Relaxed structures: Fd-3m Lu2Sn2O7(110) on Pca21 HfO2(110)

1 cell of Lu2Sn2O7(110) on 2 of HfO2(110), with [1-10] along [1-10]; the film is strained by +0.0% and −1.6% in the plane and +0.7% along its normal. The learned potential PET-MAD placed the film on the substrate, for up to three pairs of terminations. DFT then relaxed up to 6 Å on each side of the interface, with the rest of the substrate held and the rest of the film rigid, and the same atoms of each slab alone.

The interface (40 Hf, 20 Lu, 150 O and 20 Sn atoms), relaxed in r2SCAN+rVV10:
230
Lattice="0 7.2403 0 -10.0742 0 0 0 0 50.4" pbc="T T F"
O -8.86 3.314 6.84
O -3.823 3.314 6.84
O -6.673 0.472 6.872
O -1.636 0.472 6.872
O -6.254 3.242 7.016
O -1.217 3.242 7.016
Hf -5.096 1.577 7.317
Hf -0.059 1.577 7.317
Hf -10.042 4.904 7.284
Hf -5.005 4.904 7.284
O -9.226 6.813 7.363
O -4.189 6.813 7.363
O -6.809 5.319 8.175
O -1.772 5.319 8.175
Hf -7.547 3.36 8.594
Hf -2.51 3.36 8.594
Hf -7.533 7.155 8.616
Hf -2.496 7.155 8.616
O -8.802 1.675 8.942
O -3.765 1.675 8.942
O -9.323 4.509 9.044
O -4.286 4.509 9.044
O -6.259 1.631 9.051
O -1.222 1.631 9.051
O -8.816 6.786 10.417
O -3.778 6.786 10.417
O -6.851 3.944 10.464
O -1.814 3.944 10.464
O -6.296 6.698 10.558
O -1.259 6.698 10.558
Hf -10.053 1.244 10.73
Hf -5.016 1.244 10.73
Hf -5.059 5.037 10.877
Hf -0.022 5.037 10.877
O -9.371 3.073 11.326
O -4.334 3.073 11.326
O -6.862 1.577 11.77
O -1.824 1.577 11.77
Hf -7.553 6.875 12.276
Hf -2.515 6.875 12.276
Hf -7.553 3.377 12.404
Hf -2.515 3.377 12.404
O -8.813 5.201 12.55
O -3.776 5.201 12.55
O -9.38 0.687 12.625
O -4.343 0.687 12.625
O -6.295 5.086 12.66
O -1.258 5.086 12.66
O -6.862 0.195 14.1
O -1.824 0.195 14.1
O -8.813 3.036 14.065
O -3.776 3.036 14.065
O -6.295 2.921 14.175
O -1.258 2.921 14.175
Hf -10.071 4.745 14.321
Hf -5.034 4.745 14.321
Hf -10.071 1.247 14.449
Hf -5.034 1.247 14.449
O -9.38 6.545 14.955
O -4.343 6.545 14.955
O -6.862 5.05 15.387
O -1.824 5.05 15.387
Hf -7.553 3.107 15.893
Hf -2.515 3.107 15.893
Hf -7.553 6.85 16.021
Hf -2.515 6.85 16.021
O -8.813 1.434 16.167
O -3.776 1.434 16.167
O -9.38 4.16 16.242
O -4.343 4.16 16.242
O -6.295 1.319 16.277
O -1.258 1.319 16.277
O -6.862 3.668 17.718
O -1.824 3.668 17.718
O -8.813 6.509 17.682
O -3.776 6.509 17.682
O -6.295 6.394 17.793
O -1.258 6.394 17.793
Hf -10.071 0.978 17.938
Hf -5.034 0.978 17.938
Hf -10.071 4.721 18.066
Hf -5.034 4.721 18.066
O -9.373 2.778 18.591
O -4.354 2.777 18.553
O -6.846 1.284 19.028
O -1.822 1.28 19.008
Hf -7.527 6.57 19.505
Hf -2.557 6.578 19.493
Hf -7.515 3.093 19.644
Hf -2.547 3.083 19.634
O -8.814 4.918 19.769
O -3.79 4.906 19.791
O -9.349 0.39 19.857
O -4.346 0.412 19.899
O -6.3 4.785 19.948
O -1.29 4.802 19.865
O -3.774 2.741 21.297
O -8.768 2.774 21.317
O -6.818 7.079 21.348
O -1.769 7.075 21.309
O -1.254 2.655 21.36
O -6.297 2.654 21.486
Hf -0.023 4.477 21.468
Hf -0.018 0.992 21.64
Hf -5.016 0.978 21.803
Hf -4.997 4.42 21.757
O -9.346 6.254 22.191
O -4.315 6.259 22.251
O -1.72 4.776 22.72
O -6.783 4.745 22.996
Hf -7.601 2.803 23.137
Hf -2.519 2.833 23.164
Hf -7.583 6.641 23.171
Hf -2.475 6.646 23.176
O -8.828 1.143 23.301
O -3.668 1.121 23.332
O -9.447 3.878 23.322
O -1.203 1.018 23.431
O -4.167 3.867 23.517
O -6.4 1.053 23.588
Sn -0.084 4.631 24.993
O -1.429 6.23 25.025
Lu -10.002 1.133 25.138
O -1.422 2.997 25.058
O -8.586 6.126 25.127
O -8.496 3.043 25.31
O -8.019 0.929 26.652
O -6.489 4.586 26.831
O -3.583 0.955 26.898
Sn -7.389 2.801 26.94
O -0.432 4.652 26.941
Sn -7.442 6.312 26.895
O -0.843 0.99 27.076
Lu -2.292 2.743 27.109
Lu -2.236 6.426 27.119
O -3.311 4.599 27.193
O -5.984 2.557 28.331
O -6.008 6.623 28.305
Sn -4.756 0.955 28.582
O -8.565 2.912 28.565
O -8.567 6.231 28.553
Lu -4.77 4.606 28.664
Sn -9.785 4.579 28.79
Lu -9.881 0.966 28.905
O -1.016 3.046 29.035
O -3.578 2.526 29.076
O -1.003 6.134 29.056
O -3.575 6.638 29.081
O -5.718 0.962 30.501
O -1.334 0.969 30.588
Lu -7.272 2.759 30.62
Sn -2.297 2.787 30.593
O -8.873 4.58 30.583
O -6.051 4.588 30.571
O -3.209 4.586 30.631
Lu -7.267 6.416 30.61
Sn -2.294 6.387 30.601
O -8.546 0.963 30.651
O -3.525 2.526 32.161
O -1.036 3.025 32.161
O -1.018 6.16 32.162
O -3.542 6.634 32.158
Lu -9.835 0.967 32.395
Sn -4.799 0.967 32.398
Sn -9.836 4.586 32.396
Lu -4.797 4.587 32.396
O -6.054 2.541 32.633
O -8.581 3.013 32.635
O -8.562 6.148 32.633
O -6.072 6.647 32.636
O -8.229 0.959 34.222
O -3.896 0.984 34.22
O -1.014 0.964 34.221
Sn -7.316 2.776 34.22
Lu -2.278 2.775 34.22
O -6.399 4.591 34.22
O -3.543 4.588 34.219
O -0.662 4.564 34.221
Sn -7.318 6.394 34.22
Lu -2.279 6.396 34.219
O -6.055 2.54 35.808
O -8.579 3.014 35.805
O -8.562 6.146 35.808
O -6.073 6.646 35.808
Lu -9.834 0.967 36.043
Sn -4.798 0.966 36.043
Sn -9.836 4.587 36.044
Lu -4.798 4.587 36.042
O -3.525 2.528 36.279
O -1.035 3.027 36.283
O -1.017 6.161 36.28
O -3.544 6.633 36.282
O -8.537 0.964 37.815
O -1.382 0.965 37.816
O -3.211 4.586 37.835
Lu -7.237 2.756 37.893
Sn -2.309 2.79 37.855
O -8.862 4.583 37.879
O -6.029 4.585 37.914
Lu -7.239 6.414 37.887
Sn -2.308 6.381 37.85
O -5.659 0.966 37.962
O -3.551 2.533 39.419
O -0.979 3.021 39.356
O -0.979 6.15 39.352
O -3.548 6.642 39.416
Lu -9.939 0.964 39.475
Sn -9.781 4.586 39.661
Lu -4.749 4.586 39.844
Sn -4.729 0.965 39.924
O -8.569 2.924 39.985
O -8.568 6.249 39.984
O -6.017 2.527 40.152
O -6.014 6.643 40.156
O -0.763 0.966 41.389
O -3.366 4.585 41.418
O -0.635 4.587 41.417
Lu -2.238 2.77 41.473
Lu -2.239 6.404 41.473
O -3.584 0.966 41.63
Sn -7.384 2.857 41.624
Sn -7.383 6.313 41.623
O -6.392 4.585 41.685
O -7.738 0.965 42.144
Lu -9.867 0.969 43.191
O -8.657 3.108 43.171
O -8.655 6.061 43.169
Sn -0.036 4.587 43.3
O -1.139 2.863 43.488
O -1.141 6.311 43.487

The strained slab of Fd-3m Lu2Sn2O7(110) alone (20 Lu, 70 O and 20 Sn atoms), relaxed in r2SCAN+rVV10:
110
Lattice="0 7.2403 0 -10.0742 0 0 0 0 32" pbc="T T F"
O -1.152 2.844 6.821
O -1.152 6.344 6.821
Sn -0.059 4.594 6.962
Lu -9.869 0.974 7.101
O -8.69 3.109 7.12
O -8.688 6.077 7.119
O -7.779 0.973 8.113
O -3.542 0.974 8.647
Sn -7.402 2.859 8.648
O -6.426 4.593 8.59
Sn -7.401 6.327 8.648
Lu -2.227 2.775 8.811
O -0.644 4.595 8.841
Lu -2.227 6.413 8.811
O -0.763 0.973 8.885
O -3.343 4.594 8.88
O -6.012 2.544 10.087
O -6.008 6.643 10.081
Sn -4.735 0.974 10.325
O -8.578 2.912 10.286
O -8.577 6.274 10.286
Lu -4.761 4.596 10.403
Sn -9.79 4.593 10.59
Lu -9.945 0.972 10.784
O -3.568 2.552 10.819
O -3.565 6.638 10.822
O -0.989 3.022 10.874
O -0.989 6.163 10.878
O -5.704 0.974 12.268
O -6.048 4.595 12.33
O -8.545 0.974 12.435
O -1.378 0.973 12.413
Lu -7.251 2.761 12.363
Sn -2.321 2.8 12.374
O -8.851 4.592 12.355
O -3.233 4.594 12.405
Lu -7.254 6.425 12.371
Sn -2.32 6.387 12.379
O -3.539 2.534 13.941
O -1.05 3.033 13.941
O -1.032 6.167 13.942
O -3.556 6.641 13.938
Lu -9.849 0.974 14.175
Sn -4.812 0.974 14.178
Sn -9.849 4.594 14.176
Lu -4.81 4.595 14.176
O -6.068 2.548 14.413
O -8.594 3.021 14.415
O -8.575 6.155 14.413
O -6.086 6.655 14.416
O -8.243 0.967 16.002
O -3.91 0.992 16
O -1.028 0.972 16.001
Sn -7.33 2.783 16
Lu -2.291 2.783 16
O -6.413 4.598 16
O -3.556 4.596 15.999
O -0.675 4.571 16.001
Sn -7.331 6.402 16
Lu -2.292 6.403 15.999
O -6.069 2.547 17.588
O -8.593 3.021 17.584
O -8.576 6.154 17.588
O -6.087 6.653 17.588
Lu -9.847 0.974 17.823
Sn -4.812 0.973 17.823
Sn -9.849 4.594 17.824
Lu -4.812 4.594 17.822
O -3.538 2.535 18.059
O -1.049 3.035 18.063
O -1.031 6.168 18.06
O -3.557 6.641 18.062
O -8.551 0.971 19.595
O -1.396 0.973 19.596
Sn -2.322 2.798 19.635
O -3.224 4.593 19.615
Sn -2.322 6.389 19.63
O -5.673 0.973 19.742
Lu -7.251 2.763 19.673
O -8.875 4.591 19.659
O -6.043 4.592 19.694
Lu -7.252 6.421 19.667
O -0.993 3.029 21.136
O -0.992 6.157 21.132
O -3.565 2.541 21.199
O -3.561 6.649 21.196
Lu -9.953 0.972 21.255
Sn -9.795 4.593 21.442
Lu -4.763 4.593 21.624
Sn -4.742 0.973 21.704
O -8.582 2.931 21.765
O -8.582 6.257 21.764
O -6.031 2.534 21.932
O -6.027 6.65 21.936
O -0.777 0.973 23.169
O -3.38 4.592 23.198
O -0.649 4.594 23.197
Lu -2.251 2.777 23.253
Lu -2.253 6.411 23.253
O -3.598 0.973 23.41
Sn -7.397 2.865 23.404
Sn -7.396 6.321 23.403
O -6.406 4.592 23.465
O -7.751 0.973 23.924
O -8.668 6.068 24.949
Lu -9.881 0.976 24.971
O -8.67 3.116 24.951
Sn -0.05 4.595 25.08
O -1.152 2.87 25.268
O -1.154 6.318 25.267

The interface (40 Hf, 20 Lu, 150 O and 20 Sn atoms), relaxed in r2SCAN+rVV10:
230
Lattice="0 7.2403 0 -10.0742 0 0 0 0 51.2" pbc="T T F"
O -7.279 5.448 6.898
O -2.242 5.448 6.898
Hf -7.733 3.586 7.664
Hf -2.696 3.586 7.664
O -8.729 1.646 7.785
O -6.272 1.599 7.782
O -3.692 1.646 7.785
O -1.235 1.599 7.782
Hf -7.48 7.216 7.832
Hf -2.443 7.216 7.832
O -9.501 4.338 7.943
O -4.464 4.338 7.943
O -8.838 6.777 9.285
O -3.801 6.777 9.285
Hf -10.068 1.331 9.408
Hf -5.031 1.331 9.408
O -6.934 4.017 9.369
O -1.897 4.017 9.369
O -6.289 6.713 9.439
O -1.252 6.713 9.439
Hf -10.07 5.002 9.725
Hf -5.033 5.002 9.725
O -9.409 3.06 10.246
O -4.372 3.06 10.246
O -6.886 1.602 10.601
O -1.849 1.602 10.601
Hf -7.582 6.926 11.183
Hf -2.545 6.926 11.183
Hf -7.568 3.368 11.314
Hf -2.531 3.368 11.314
O -8.808 5.207 11.437
O -3.771 5.207 11.437
O -9.385 0.696 11.491
O -4.348 0.696 11.491
O -6.296 5.075 11.539
O -1.259 5.075 11.539
O -6.862 0.195 12.987
O -1.824 0.195 12.987
O -8.813 3.036 12.952
O -3.776 3.036 12.952
O -6.295 2.921 13.062
O -1.258 2.921 13.062
Hf -10.071 4.745 13.208
Hf -5.034 4.745 13.208
Hf -10.071 1.247 13.336
Hf -5.034 1.247 13.336
O -9.38 6.545 13.842
O -4.343 6.545 13.842
O -6.862 5.05 14.274
O -1.824 5.05 14.274
Hf -7.553 3.107 14.78
Hf -2.515 3.107 14.78
Hf -7.553 6.85 14.908
Hf -2.515 6.85 14.908
O -8.813 1.434 15.054
O -3.776 1.434 15.054
O -9.38 4.16 15.129
O -4.343 4.16 15.129
O -6.295 1.319 15.164
O -1.258 1.319 15.164
O -6.862 3.668 16.605
O -1.824 3.668 16.605
O -8.813 6.509 16.569
O -3.776 6.509 16.569
O -6.295 6.394 16.679
O -1.258 6.394 16.679
Hf -10.071 0.978 16.825
Hf -5.034 0.978 16.825
Hf -10.071 4.721 16.953
Hf -5.034 4.721 16.953
O -9.38 2.778 17.459
O -4.343 2.778 17.459
O -6.862 1.283 17.891
O -1.824 1.283 17.891
Hf -7.553 6.581 18.397
Hf -2.515 6.581 18.397
Hf -7.553 3.083 18.525
Hf -2.515 3.083 18.525
O -9.38 0.393 18.746
O -4.343 0.393 18.746
O -8.813 4.907 18.671
O -3.776 4.907 18.671
O -6.295 4.792 18.781
O -1.258 4.792 18.781
O -8.825 2.736 20.175
O -3.765 2.736 20.18
O -6.845 7.139 20.215
O -6.282 2.599 20.279
O -1.264 2.645 20.325
O -1.851 7.144 20.252
Hf -5.018 4.446 20.425
Hf -0.017 4.455 20.43
Hf -0.053 0.934 20.549
Hf -4.991 0.943 20.572
O -9.391 6.245 21.099
O -4.378 6.234 21.126
O -6.877 4.719 21.468
O -1.828 4.794 21.533
Hf -7.549 2.803 21.98
Hf -2.518 2.851 22.098
Hf -7.514 6.511 22.108
O -8.801 1.109 22.265
O -3.756 1.127 22.303
O -4.395 3.827 22.332
O -9.372 3.875 22.335
Hf -2.544 6.54 22.335
O -6.291 1.02 22.419
O -1.272 1.077 22.467
O -6.956 3.283 23.84
O -6.325 6.091 23.84
Hf -9.964 0.62 23.93
O -1.875 3.508 23.855
O -8.729 6.207 23.852
O -1.177 6.236 23.93
Hf -5.048 0.644 24.002
O -3.848 6.215 23.96
Hf -0.125 4.389 24.052
Hf -5.107 4.263 24.159
O -9.567 2.472 24.624
O -4.51 2.444 24.708
Sn -7.535 6.184 25.648
O -6.38 0.727 25.673
Lu -7.732 2.662 25.84
O -6.235 4.531 25.949
O -9.139 0.353 25.984
O -9.087 4.686 25.962
O -9.593 2.574 27.454
O -1.095 6.18 27.563
O -7.167 6.319 27.644
Sn -0.15 0.698 27.661
O -4.035 2.596 27.686
Sn -0.158 4.437 27.68
Lu -5.392 0.828 27.828
O -6.79 2.579 27.816
Lu -5.344 4.345 27.915
O -4.298 6.221 27.888
O -1.623 0.991 28.993
O -1.583 4.155 29.066
O -9.124 0.621 29.33
Sn -2.842 2.58 29.334
O -9.084 4.563 29.301
Lu -2.84 6.223 29.384
Sn -7.869 6.223 29.511
Lu -7.807 2.581 29.64
O -6.588 0.531 29.786
O -4.022 1.006 29.812
O -3.997 4.17 29.843
O -6.582 4.676 29.787
O -1.875 2.568 31.239
Sn -5.3 0.775 31.337
O -6.261 2.595 31.325
Sn -5.301 4.413 31.347
O -8.779 6.207 31.318
O -1.546 6.212 31.303
Lu -0.311 0.785 31.375
O -9.129 2.592 31.397
Lu -0.326 4.384 31.356
O -4.397 6.214 31.382
O -6.559 0.53 32.903
O -4.07 1.03 32.903
O -4.053 4.162 32.899
O -6.577 4.636 32.903
Lu -7.834 2.589 33.137
Sn -2.796 2.589 33.139
Sn -7.834 6.21 33.138
Lu -2.798 6.209 33.138
O -9.088 0.543 33.377
O -1.541 1.015 33.375
O -1.523 4.149 33.377
O -9.107 4.648 33.374
Lu -5.317 0.78 34.961
Sn -0.279 0.78 34.962
O -9.44 2.597 34.964
O -6.581 2.591 34.962
O -3.699 2.571 34.962
Lu -5.316 4.4 34.961
Sn -0.277 4.402 34.962
O -6.933 6.232 34.962
O -4.052 6.208 34.961
O -1.195 6.205 34.961
O -9.09 0.542 36.546
O -1.522 4.151 36.549
O -9.107 4.65 36.549
O -1.54 1.016 36.55
Lu -7.835 2.589 36.785
Sn -2.796 2.59 36.785
Sn -7.833 6.209 36.786
Lu -2.797 6.209 36.784
O -6.56 0.528 37.024
O -4.07 1.028 37.021
O -4.051 4.163 37.024
O -6.578 4.635 37.022
Sn -5.286 0.766 38.596
Lu -0.357 0.8 38.634
O -9.132 2.592 38.556
O -6.213 2.59 38.557
Sn -5.287 4.415 38.592
Lu -0.356 4.382 38.629
O -8.807 6.213 38.621
O -4.384 6.21 38.577
O -1.935 2.59 38.704
O -1.566 6.211 38.656
O -6.616 0.535 40.097
O -6.616 4.646 40.094
O -4.044 1.022 40.161
Lu -7.73 2.591 40.216
O -4.047 4.154 40.158
Sn -7.888 6.21 40.403
Lu -2.846 6.21 40.586
O -9.1 0.632 40.727
Sn -2.866 2.591 40.666
O -9.101 4.547 40.726
O -1.578 1.029 40.894
O -1.581 4.153 40.898
O -6.831 2.59 42.131
Lu -5.357 0.786 42.215
Lu -5.356 4.392 42.215
O -6.96 6.21 42.159
O -4.229 6.211 42.16
Sn -0.211 0.698 42.366
O -4.011 2.59 42.371
Sn -0.212 4.483 42.365
O -1.203 6.211 42.427
O -9.931 2.591 42.886
O -9.012 0.448 43.913
Lu -7.802 2.587 43.933
O -9.014 4.735 43.911
Sn -7.559 6.209 44.041
O -6.456 0.693 44.23
O -6.455 4.485 44.229
